Relaxed structures from a DFT study of a Si dangling bond (backed by three O) near the interface of nitrided SiO2 on Si(001)

They can include metastable forms and reference structures, such as a clean host or a free molecule. Learned potentials proposed many of the starting structures, and made any amorphous part.

A periodic cell (H9N18O158Si338, charge -1), relaxed in HSE06:
523
Lattice="12.1738 12.1738 0 -12.1738 12.1738 0 0.1774 0.0424 29.7856" pbc="T T T"
O 0.736 5.751 0.161
O -7.292 9.835 0.195
O 4.882 9.832 0.188
O 0.738 17.924 0.164
Si -1.474 11.74 0.341
Si 10.703 11.722 0.336
O -4.955 14.76 0.346
O 7.212 14.768 0.345
Si -10.562 12.465 0.376
Si 1.611 12.472 0.372
Si 4.02 5.373 0.575
Si -1.404 7.88 0.613
Si -5.801 10.369 0.626
Si 6.377 10.36 0.619
Si -3.408 15.223 0.576
Si 8.762 15.218 0.572
Si 4.02 17.548 0.577
Si -1.403 20.066 0.609
O 1.279 3.402 0.676
Si -3.676 6.989 0.746
Si -8.745 9.272 0.726
Si 3.431 9.27 0.723
Si -6.392 14.087 0.681
Si 5.779 14.085 0.681
O 1.289 15.572 0.666
Si -3.681 19.157 0.724
Si 0.071 6.336 1.578
Si 0.067 18.515 1.576
Si 9.793 13.428 1.744
Si 1.408 2.197 1.773
Si -1.231 9.883 1.813
Si -2.38 13.437 1.754
Si 1.41 14.376 1.771
Si -1.237 22.054 1.831
Si -3.561 4.958 1.905
Si 3.756 7.286 1.891
Si -4.82 8.641 1.913
Si 7.357 8.634 1.907
Si -7.318 15.835 1.921
Si 4.854 15.833 1.922
Si -3.559 17.139 1.906
Si 3.754 19.461 1.892
Si -9.755 10.929 1.967
Si 2.422 10.931 1.959
Si -6.072 12.209 2.02
Si 6.104 12.203 2.013
Si -0.536 1.835 3.118
Si -1.615 5.439 3.106
Si 1.839 6.755 3.138
Si -0.532 14.015 3.122
Si -1.615 17.618 3.109
Si 1.835 18.93 3.138
Si 5.562 7.914 3.249
Si 0.599 10.302 3.247
Si -4.146 12.789 3.231
Si 8.027 12.787 3.226
Si -5.434 16.497 3.211
Si 6.737 16.495 3.213
Si -6.615 7.915 3.252
Si -3.004 9.285 3.251
Si 9.162 9.284 3.258
Si -7.939 11.636 3.308
Si 4.237 11.637 3.303
Si -9.093 15.138 3.266
Si 3.08 15.141 3.268
Si 0.596 22.474 3.255
Si 0.036 0.02 4.542
Si -1.118 3.646 4.534
Si 2.431 4.881 4.496
Si -2.317 7.328 4.453
Si 0.038 12.195 4.539
Si -4.795 14.648 4.544
Si 7.379 14.645 4.542
Si -1.117 15.825 4.537
Si 2.43 17.058 4.496
Si -2.32 19.502 4.457
Si -6.025 6.105 4.611
Si 1.25 8.507 4.594
Si -7.276 9.756 4.576
Si 4.897 9.756 4.572
Si -6.025 18.278 4.611
Si 1.25 20.68 4.598
Si -3.595 11.025 4.669
Si 8.574 11.026 4.671
Si -8.473 13.414 4.7
Si 3.701 13.413 4.698
Si -2.967 3.077 5.898
Si 0.663 4.275 5.921
Si 4.27 5.487 5.889
Si -4.146 6.722 5.876
Si -0.573 7.917 5.926
Si -9.087 9.131 5.935
Si 3.087 9.131 5.932
Si -5.451 10.376 5.946
Si 6.719 10.378 5.947
Si -2.967 15.253 5.9
Si 0.664 16.451 5.924
Si 4.27 17.662 5.889
Si -4.148 18.896 5.878
Si -0.574 20.091 5.929
Si -1.743 11.609 5.967
Si 10.428 11.608 5.968
Si -10.338 12.792 5.964
Si 1.838 12.791 5.963
Si -6.599 14.031 5.957
Si 5.574 14.03 5.956
Si 1.262 2.467 7.3
Si -3.572 4.906 7.267
Si 0.046 6.1 7.282
Si 3.691 7.299 7.282
Si -4.8 8.532 7.26
Si 7.372 8.532 7.261
Si -1.154 9.75 7.293
Si -9.701 10.954 7.292
Si 2.473 10.953 7.291
Si -6.032 12.194 7.312
Si 6.14 12.194 7.313
Si -2.368 13.44 7.29
Si 9.806 13.439 7.291
Si 1.263 14.641 7.299
Si -7.258 15.862 7.281
Si 4.916 15.862 7.28
Si -3.573 17.081 7.27
Si 0.046 18.275 7.285
Si 3.692 19.474 7.283
Si -1.155 21.924 7.294
Si -6.636 7.912 8.621
Si 5.536 7.912 8.622
Si -2.992 9.148 8.639
Si 9.181 9.148 8.64
Si -7.873 11.578 8.644
Si 4.299 11.577 8.645
Si -4.189 12.8 8.64
Si 7.985 12.799 8.64
Si 3.095 15.242 8.65
Si -5.423 16.486 8.626
Si 6.752 16.485 8.624
Si -0.555 1.867 8.66
Si 3.094 3.068 8.65
Si -1.765 5.512 8.651
Si 1.87 6.704 8.652
Si 0.67 10.334 8.661
Si -0.555 14.042 8.66
Si -1.766 17.687 8.653
Si 1.87 18.879 8.654
Si 0.67 22.508 8.662
Si -1.143 3.702 10.007
Si 2.507 4.899 10.027
Si -6.024 6.12 10.021
Si 6.149 6.12 10.023
Si -2.387 7.332 10.019
Si 1.261 8.511 10.036
Si -7.272 9.733 9.987
Si 4.902 9.733 9.988
Si -3.596 10.967 9.998
Si 8.578 10.967 9.998
Si -12.111 12.184 9.979
Si 0.063 12.185 9.978
Si -8.488 13.404 9.99
Si 3.685 13.404 9.99
Si -4.806 14.641 9.962
Si 7.369 14.64 9.961
Si -1.143 15.877 10.006
Si 2.507 17.073 10.027
Si -2.387 19.507 10.021
Si 1.261 20.686 10.037
Si -2.981 3.093 11.32
Si -5.443 10.344 11.328
Si 6.732 10.343 11.329
Si -1.749 11.567 11.329
Si 10.425 11.566 11.332
Si -6.643 14.026 11.296
Si 5.532 14.025 11.295
Si -2.982 15.269 11.32
Si 0.683 4.284 11.381
Si 4.325 5.539 11.406
Si -4.202 6.718 11.396
Si -0.574 7.928 11.402
Si 3.087 9.124 11.39
Si -10.302 12.775 11.362
Si 1.872 12.777 11.361
Si 0.682 16.46 11.381
Si 4.326 17.715 11.404
Si -4.203 18.893 11.398
Si -0.574 20.104 11.404
Si 3.086 21.299 11.39
Si -6.092 12.181 12.629
Si 6.084 12.181 12.629
Si -2.333 13.432 12.61
Si 9.841 13.431 12.613
Si 1.312 2.439 12.71
Si -3.585 4.871 12.742
Si -4.834 8.553 12.739
Si 7.34 8.553 12.741
Si -9.75 10.938 12.744
Si 2.425 10.938 12.741
Si 1.312 14.616 12.707
Si -7.187 15.846 12.678
Si 4.989 15.848 12.673
Si -3.586 17.046 12.743
Si 0.043 6.092 12.752
Si 3.711 7.357 12.825
Si -1.174 9.775 12.752
Si 0.042 18.267 12.754
Si 3.709 19.531 12.824
Si -1.175 21.949 12.757
Si -4.21 12.833 13.841
Si 7.964 12.831 13.843
Si -0.526 1.809 14.033
Si -7.903 11.554 14.032
Si 4.272 11.553 14.03
Si -0.527 13.988 14.029
Si -8.984 15.222 14.014
Si 3.192 15.227 14.007
Si -1.757 5.416 14.123
Si 1.826 6.734 14.14
Si -3.012 9.181 14.087
Si 9.161 9.18 14.093
Si -5.402 16.425 14.109
Si 6.773 16.422 14.108
Si -1.76 17.595 14.125
Si 1.825 18.911 14.141
Si -6.606 7.978 14.19
Si 5.569 7.978 14.192
Si 0.613 10.352 14.184
Si 0.613 22.525 14.189
Si -3.64 11.131 15.29
Si 8.535 11.131 15.294
Si -4.76 14.528 15.346
Si 7.415 14.527 15.348
Si 2.523 4.839 15.355
Si -2.385 7.293 15.369
Si -8.419 13.392 15.379
Si 3.76 13.397 15.368
Si 2.524 17.015 15.35
Si -2.386 19.468 15.379
Si -1.131 3.559 15.479
Si -7.215 9.879 15.545
Si 4.963 9.881 15.544
Si 0.014 12.225 15.513
Si 12.187 12.221 15.522
Si -1.131 15.737 15.478
Si -6.004 18.225 15.492
Si 6.165 18.223 15.487
Si 1.181 8.525 15.591
Si 1.174 20.697 15.598
Si -6.412 13.445 16.604
Si 5.761 13.444 16.603
Si 0.881 3.86 16.694
Si 4.17 5.824 16.71
Si -4.244 6.977 16.716
Si -5.546 11.215 16.675
Si 6.629 11.215 16.68
Si -2.056 12.177 16.678
Si 10.118 12.168 16.69
Si -10.312 13.081 16.741
Si 1.866 13.088 16.723
Si -2.807 14.578 16.661
Si 9.368 14.573 16.665
Si 0.882 16.038 16.691
Si 4.167 17.999 16.71
Si -4.245 19.153 16.731
Si 3.188 8.895 16.801
Si 3.182 21.069 16.804
Si -0.799 8.085 16.876
H -1.38 9.456 16.923
Si -0.802 20.258 16.89
H -1.379 21.633 16.91
O 3.706 7.361 17
O -4.931 8.486 17.005
O 7.237 8.489 17.009
O 3.707 19.536 17.002
O 1.391 2.399 17.263
O 1.392 14.574 17.256
O 0.723 4.882 17.949
O 0.735 17.061 17.944
O -9.86 12.144 18.01
O 2.329 12.146 17.984
H -6.583 14.005 17.97
H 5.583 14.008 17.967
O -3.149 15.376 18.091
O 9.029 15.382 18.094
O 4.222 5.17 18.202
N -2.203 11.346 18.226
N 9.966 11.338 18.231
O 4.226 17.346 18.204
N -4.977 10.802 18.333
N 7.191 10.805 18.337
N -9.166 9.489 18.445
N 3.008 9.488 18.442
O 0.422 10.472 18.386
O 0.411 22.634 18.398
Si -5.134 9.101 18.508
Si 7.038 9.103 18.515
Si -10.228 10.79 18.833
Si 1.961 10.8 18.816
Si -3.762 6.684 19.011
O -6.607 8.748 19.023
O 5.56 8.752 19.023
Si -3.768 18.859 19.031
Si -3.693 11.669 19.077
Si 8.48 11.667 19.085
Si -0.987 7.468 19.231
Si -0.975 10.578 19.198
Si -0.986 22.736 19.221
O -3.975 13.267 19.266
O 8.197 13.27 19.262
Si -0.999 19.652 19.254
O -4.045 8.274 19.399
O 8.124 8.276 19.402
Si 0.84 5.224 19.523
O -5.02 5.831 19.534
Si -3.791 14.87 19.497
Si 8.387 14.868 19.496
Si 0.834 17.403 19.52
O -5.027 18.001 19.538
Si -8.101 8.744 19.61
Si 4.07 8.74 19.611
Si 3.815 5.589 19.722
N -2.223 6.207 19.664
O 0.425 6.79 19.7
Si 3.808 17.767 19.72
N -2.226 18.375 19.663
O 0.42 18.966 19.699
O 3.717 7.191 19.929
O -5.265 15.457 19.869
O 6.912 15.459 19.871
O 3.724 19.369 19.932
N -1.212 9.018 20.041
O 2.341 4.986 20.06
O 2.338 17.165 20.059
N -1.237 21.189 20.056
O -0.291 4.344 20.272
O -0.295 16.513 20.256
O -10.198 11.025 20.428
O 1.989 11.061 20.407
O -0.833 11.7 20.378
O 11.328 11.705 20.38
Si 6.548 16.9 20.534
O -3.407 11.149 20.588
O 8.756 11.157 20.595
Si -5.621 16.897 20.551
Si -1.805 4.794 20.693
O 4.949 4.913 20.654
Si -1.806 16.97 20.694
O 4.95 17.094 20.655
N -2.782 3.304 20.785
N -2.78 15.471 20.781
O -8.125 9.616 20.976
O 4.03 9.612 20.977
Si -2.088 11.679 21.403
Si 10.081 11.663 21.42
Si 2.923 10.591 21.642
Si -9.255 10.564 21.66
Si -1.442 9.025 21.78
Si -1.491 21.167 21.827
O -4.842 17.14 21.939
O 7.329 17.167 21.93
O -2.356 13.075 22.061
O 9.816 13.076 22.059
O -1.669 5.33 22.236
O -1.66 17.489 22.233
O -2.745 8.199 22.25
O -8.692 11.931 22.31
O 3.499 11.944 22.303
Si -2.861 14.579 22.3
Si 9.309 14.57 22.301
O -2.746 20.331 22.303
O -1.699 10.505 22.412
O 10.479 10.503 22.423
O -0.102 20.69 22.53
O -0.136 8.494 22.575
O 2.146 9.744 22.762
O 2.194 21.868 22.793
O -4.316 14.401 23.031
O 7.85 14.422 23.028
O -6.333 12.697 23.075
O 5.854 12.697 23.096
O -1.781 3 23.32
O -1.773 15.168 23.316
Si -5.126 5.645 23.381
Si -5.109 17.871 23.375
Si -1.175 4.475 23.528
O 5.462 5.493 23.462
O -4.738 7.21 23.528
Si -1.173 16.651 23.532
O 5.454 17.702 23.47
O -4.761 19.416 23.487
O 0.431 4.436 23.621
Si 0.935 9.129 23.612
Si -7.864 12.49 23.564
Si 4.321 12.496 23.568
O 0.437 16.601 23.605
Si 0.921 21.306 23.608
Si -3.438 8.168 23.724
O 2.907 5.25 24.012
Si -5.19 13.408 23.981
Si 6.997 13.417 23.999
O 2.905 17.427 23.993
Si -3.305 20.236 23.951
O 8.321 9.694 24.25
O -8.33 13.935 24.166
O 3.851 13.945 24.16
O -3.799 9.643 24.318
O -4.377 4.785 24.531
O -4.369 16.969 24.522
O 0.371 22.513 24.52
Si 4.395 5.428 24.628
O 1.405 7.931 24.585
O 0.35 10.286 24.565
O -4.274 12.24 24.572
O 7.929 12.301 24.626
Si 4.373 17.615 24.634
O 1.337 20.117 24.62
Si 1.585 4.652 24.721
H -2.52 7.532 24.662
Si 1.582 16.824 24.707
O -7.987 11.396 24.751
O 4.16 11.405 24.752
O -1.804 5.022 24.907
O -1.769 17.164 24.93
Si 8.701 10.969 25.129
O -1.906 11.435 25.094
O 10.261 11.452 25.097
Si -3.462 10.993 25.164
O -5.996 14.129 25.228
O 6.179 14.165 25.228
Si -7.549 14.634 25.436
Si 4.623 14.647 25.433
O 4.546 6.782 25.499
O 1.897 15.483 25.549
O -7.523 16.251 25.492
O 4.651 16.269 25.489
O 4.536 18.973 25.495
O 1.883 3.311 25.564
Si -3.2 4.636 25.639
Si -3.197 16.853 25.631
Si -0.53 10.916 25.747
Si -0.539 23.084 25.712
O 1.105 5.672 25.856
O -6.803 9.394 25.916
O 5.35 9.395 25.909
O 1.13 17.834 25.853
Si 0.888 7.24 25.953
Si 0.86 19.394 25.983
O -0.682 7.434 26.236
Si -7.808 10.656 26.157
Si 4.361 10.66 26.153
O 9.049 15.322 26.269
O -3.14 15.351 26.27
O -0.692 19.508 26.349
Si -6.909 7.864 26.473
Si 5.271 7.863 26.462
O 0.321 12.055 26.501
O 0.314 24.21 26.502
O -9.185 10.004 26.721
O 2.979 10.021 26.727
O -3.825 10.779 26.724
O 8.354 10.77 26.712
O -3.462 5.655 26.843
O -5.438 7.356 26.829
O -0.894 22.002 26.848
O 6.731 7.375 26.857
O -0.921 9.871 26.909
N -8.396 14.225 26.907
N 3.778 14.237 26.904
O -3.455 17.834 26.868
Si 2.29 2.929 27.083
Si 2.29 15.117 27.075
O 1.677 7.811 27.225
O 1.701 19.956 27.232
O -2.963 8.191 27.263
Si -1.367 8.396 27.33
O -7.33 11.753 27.267
O 4.84 11.761 27.261
O -2.962 20.385 27.413
Si -1.367 20.563 27.351
Si -4.025 7.002 27.497
O -1.378 13.7 27.487
O 10.808 13.7 27.506
Si -4.025 19.183 27.507
Si 9.393 14.447 27.598
Si -2.786 14.474 27.584
O 1.166 1.995 27.724
O 4.277 7.945 27.747
Si 2.866 8.745 27.727
H -4.903 13.533 27.744
O 1.157 14.192 27.717
Si 2.866 20.91 27.73
Si 0.062 0.837 27.763
Si 0.056 13.036 27.763
H 7.278 13.512 27.765
O 4.291 20.122 27.764
N -3.941 13.244 27.852
N 8.242 13.226 27.874
O 2.323 4.225 28.081
Si 8.454 11.546 28.115
Si -3.733 11.575 28.131
Si -7.966 13.03 28.059
Si 4.206 13.037 28.053
O 2.328 16.41 28.075
O -2.654 3.321 28.85
O -0.845 8.088 28.814
O -0.789 20.349 28.842
O 9.878 11.338 28.895
O -2.311 11.36 28.905
O -2.641 15.49 28.858
O -9.219 12.605 28.996
O 2.946 12.615 28.985
O -6.832 13.663 29.026
O 5.336 13.666 29.026
O -4.214 6.776 29.072
O -4.863 10.877 29.057
O 7.322 10.866 29.057
O -4.256 18.907 29.082
H 5.098 5.621 29.2
O 2.576 9.181 29.243
H 5.104 17.794 29.204
O 2.58 21.361 29.243
N 0.214 0.114 29.356
N 0.208 12.304 29.352
Si 2.078 4.684 29.631
Si 2.08 16.862 29.627
